Relaxed structures from a DFT study of these cases:
- Ir in place of one Ni atom 0.2 Å below the Al/Ni-terminated NiAl(110) surface
- Ir in place of one Ni atom 2.1 Å below the Al/Ni-terminated NiAl(110) surface
- Ir in place of one Ni atom 4.2 Å below the Al/Ni-terminated NiAl(110) surface

They can include metastable forms, forms that only their symmetry keeps from distorting, and reference structures, such as a clean host or a free molecule. Many lattices were held, and may come from another functional. Learned potentials proposed many of the starting structures, and made any amorphous part.

A slab (36 Al, 1 Ir and 35 Ni atoms), relaxed in rev-vdW-DF2 with the first 24 atoms held:
72
Lattice="8.6358 0 0 -2.8786 8.1419 0 0 0 23.7" pbc="T T F"
Ni 0 0 5.5
Al 6.237 0.678 5.5
Ni 3.838 1.357 5.5
Al 1.439 2.035 5.5
Ni -0.96 2.714 5.5
Al 5.277 3.392 5.5
Ni 2.879 4.071 5.5
Al 0.48 4.75 5.5
Ni -1.919 5.428 5.5
Al 4.318 6.106 5.5
Ni 1.919 6.785 5.5
Al -0.48 7.463 5.5
Al 4.318 0 7.535
Ni 1.919 0.678 7.535
Al -0.48 1.357 7.535
Ni 5.757 2.035 7.535
Al 3.358 2.714 7.535
Ni 0.959 3.392 7.535
Al -1.439 4.071 7.535
Ni 4.798 4.75 7.535
Al 2.399 5.428 7.535
Ni 0 6.106 7.535
Al -2.399 6.785 7.535
Ni 3.838 7.463 7.535
Ni 0 -0.001 9.564
Al 6.237 0.677 9.57
Ni 3.839 1.358 9.565
Al 1.439 2.035 9.568
Ni 7.676 2.713 9.565
Al 5.277 3.394 9.57
Ni 2.879 4.071 9.564
Al 0.48 4.748 9.566
Ni -1.92 5.429 9.562
Al 4.318 6.106 9.573
Ni 1.92 6.784 9.562
Al -0.481 7.465 9.566
Ni 1.919 0.68 11.606
Al 8.155 1.356 11.6
Ni 5.757 2.035 11.607
Al 3.358 2.714 11.6
Ni 0.959 3.39 11.606
Al -1.439 4.073 11.599
Ni 4.802 4.75 11.616
Al 2.397 5.428 11.6
Ni 0 6.106 11.595
Al -2.398 6.785 11.6
Ni 3.833 7.462 11.615
Al 1.438 8.14 11.599
Al 6.237 0.683 13.643
Ni 3.842 1.356 13.622
Al 1.439 2.035 13.636
Ni 7.671 2.714 13.622
Al 5.276 3.388 13.643
Ni 2.88 4.073 13.621
Al 0.482 4.744 13.622
Ni 6.692 5.418 13.621
Al 4.317 6.106 13.649
Ni 1.943 6.794 13.621
Al -0.483 7.468 13.621
Ni 5.755 8.139 13.621
Ni 1.911 0.694 15.577
Ni 5.757 2.035 15.576
Ni 0.966 3.376 15.577
Ni 4.782 4.739 15.574
Ir -0.001 6.106 15.629
Ni 3.853 7.473 15.574
Al 4.342 0.027 15.813
Al 8.152 1.359 15.765
Al 3.361 2.712 15.765
Al 7.171 4.043 15.813
Al 2.434 5.425 15.814
Al 6.201 6.787 15.815

A slab (36 Al, 1 Ir and 35 Ni atoms), relaxed in rev-vdW-DF2 with the first 24 atoms held:
72
Lattice="8.6358 0 0 -2.8786 8.1419 0 0 0 23.7" pbc="T T F"
Ni 0 0 5.5
Al 6.237 0.678 5.5
Ni 3.838 1.357 5.5
Al 1.439 2.035 5.5
Ni -0.96 2.714 5.5
Al 5.277 3.392 5.5
Ni 2.879 4.071 5.5
Al 0.48 4.75 5.5
Ni -1.919 5.428 5.5
Al 4.318 6.106 5.5
Ni 1.919 6.785 5.5
Al -0.48 7.463 5.5
Al 4.318 0 7.535
Ni 1.919 0.678 7.535
Al -0.48 1.357 7.535
Ni 5.757 2.035 7.535
Al 3.358 2.714 7.535
Ni 0.959 3.392 7.535
Al -1.439 4.071 7.535
Ni 4.798 4.75 7.535
Al 2.399 5.428 7.535
Ni 0 6.106 7.535
Al -2.399 6.785 7.535
Ni 3.838 7.463 7.535
Ni 0 0 9.567
Al 6.241 0.682 9.567
Ni 3.841 1.349 9.556
Al 1.44 2.034 9.571
Ni -0.951 2.717 9.574
Al 5.28 3.39 9.57
Ni 2.879 4.071 9.55
Al 0.477 4.751 9.571
Ni 6.708 5.425 9.574
Al 4.317 6.107 9.571
Ni 1.916 6.792 9.556
Al -0.484 7.46 9.567
Al 4.318 -0.001 11.604
Ni 1.916 0.664 11.609
Al -0.473 1.357 11.607
Ni 5.77 2.025 11.608
Al 3.368 2.686 11.569
Ni 0.959 3.392 11.615
Al -1.44 4.07 11.608
Ni 4.798 4.749 11.614
Al 2.388 5.455 11.569
Ni -0.013 6.115 11.608
Al 6.23 6.784 11.607
Ni 3.841 7.477 11.61
Ni 3.839 1.351 13.629
Ni 7.678 2.704 13.634
Ir 2.877 4.07 13.632
Ni 6.713 5.436 13.633
Ni 1.917 6.789 13.629
Ni 5.756 8.141 13.638
Al 6.235 0.677 13.659
Al 1.418 1.997 13.665
Al 5.321 3.378 13.661
Al 0.434 4.763 13.661
Al 4.337 6.143 13.665
Al -0.48 7.463 13.659
Ni 1.915 0.657 15.605
Ni 5.764 2.027 15.6
Ni 0.951 3.396 15.592
Ni 4.803 4.743 15.592
Ni -0.01 6.114 15.6
Ni 3.839 7.483 15.605
Al -0.471 1.366 15.794
Al 3.365 2.68 15.819
Al 7.195 4.07 15.797
Al 2.389 5.461 15.818
Al 6.225 6.774 15.793
Al 1.438 8.141 15.778

A slab (36 Al, 1 Ir and 35 Ni atoms), relaxed in rev-vdW-DF2 with the first 24 atoms held:
72
Lattice="8.6358 0 0 -2.8786 8.1419 0 0 0 23.7" pbc="T T F"
Ni 0 0 5.5
Al 6.237 0.678 5.5
Ni 3.838 1.357 5.5
Al 1.439 2.035 5.5
Ni -0.96 2.714 5.5
Al 5.277 3.392 5.5
Ni 2.879 4.071 5.5
Al 0.48 4.75 5.5
Ni -1.919 5.428 5.5
Al 4.318 6.106 5.5
Ni 1.919 6.785 5.5
Al -0.48 7.463 5.5
Al 4.318 0 7.535
Ni 1.919 0.678 7.535
Al -0.48 1.357 7.535
Ni 5.757 2.035 7.535
Al 3.358 2.714 7.535
Ni 0.959 3.392 7.535
Al -1.439 4.071 7.535
Ni 4.798 4.75 7.535
Al 2.399 5.428 7.535
Ni 0 6.106 7.535
Al -2.399 6.785 7.535
Ni 3.838 7.463 7.535
Al 5.289 3.361 9.541
Al 4.306 6.138 9.541
Ni 0.005 0.012 9.561
Al 6.237 0.679 9.58
Ni 3.833 1.345 9.562
Al 1.444 2.038 9.57
Ni -0.947 2.709 9.561
Ni 2.888 4.075 9.581
Al 0.48 4.749 9.571
Ni 6.707 5.424 9.581
Ni 1.907 6.79 9.561
Al -0.485 7.461 9.57
Al 4.32 0.002 11.611
Ni 1.919 0.679 11.616
Al 8.155 1.355 11.611
Ni 5.759 2.034 11.633
Al 3.339 2.67 11.616
Ni 0.962 3.381 11.613
Al -1.391 4.054 11.615
Ir 4.798 4.75 11.624
Al 2.351 5.445 11.615
Ni -0.002 6.118 11.613
Al -2.38 6.829 11.616
Ni 3.836 7.465 11.633
Ni -0.948 2.703 13.648
Ni 2.884 4.075 13.637
Ni 6.712 5.423 13.636
Ni 1.907 6.796 13.648
Ni -0.001 0.017 13.652
Al 6.237 0.679 13.675
Ni 3.84 1.339 13.652
Al 1.448 2.038 13.658
Al 5.287 3.365 13.716
Al 0.48 4.749 13.653
Al 4.308 6.134 13.716
Al -0.489 7.462 13.658
Ni 1.919 0.678 15.59
Ni 5.764 2.018 15.623
Ni 0.97 3.398 15.579
Ni 4.797 4.749 15.627
Ni -0.01 6.101 15.578
Ni 3.831 7.481 15.623
Al -0.471 1.363 15.798
Al 3.359 2.71 15.788
Al -1.435 4.066 15.783
Al 2.393 5.434 15.784
Al -2.399 6.789 15.787
Al 1.43 8.137 15.797
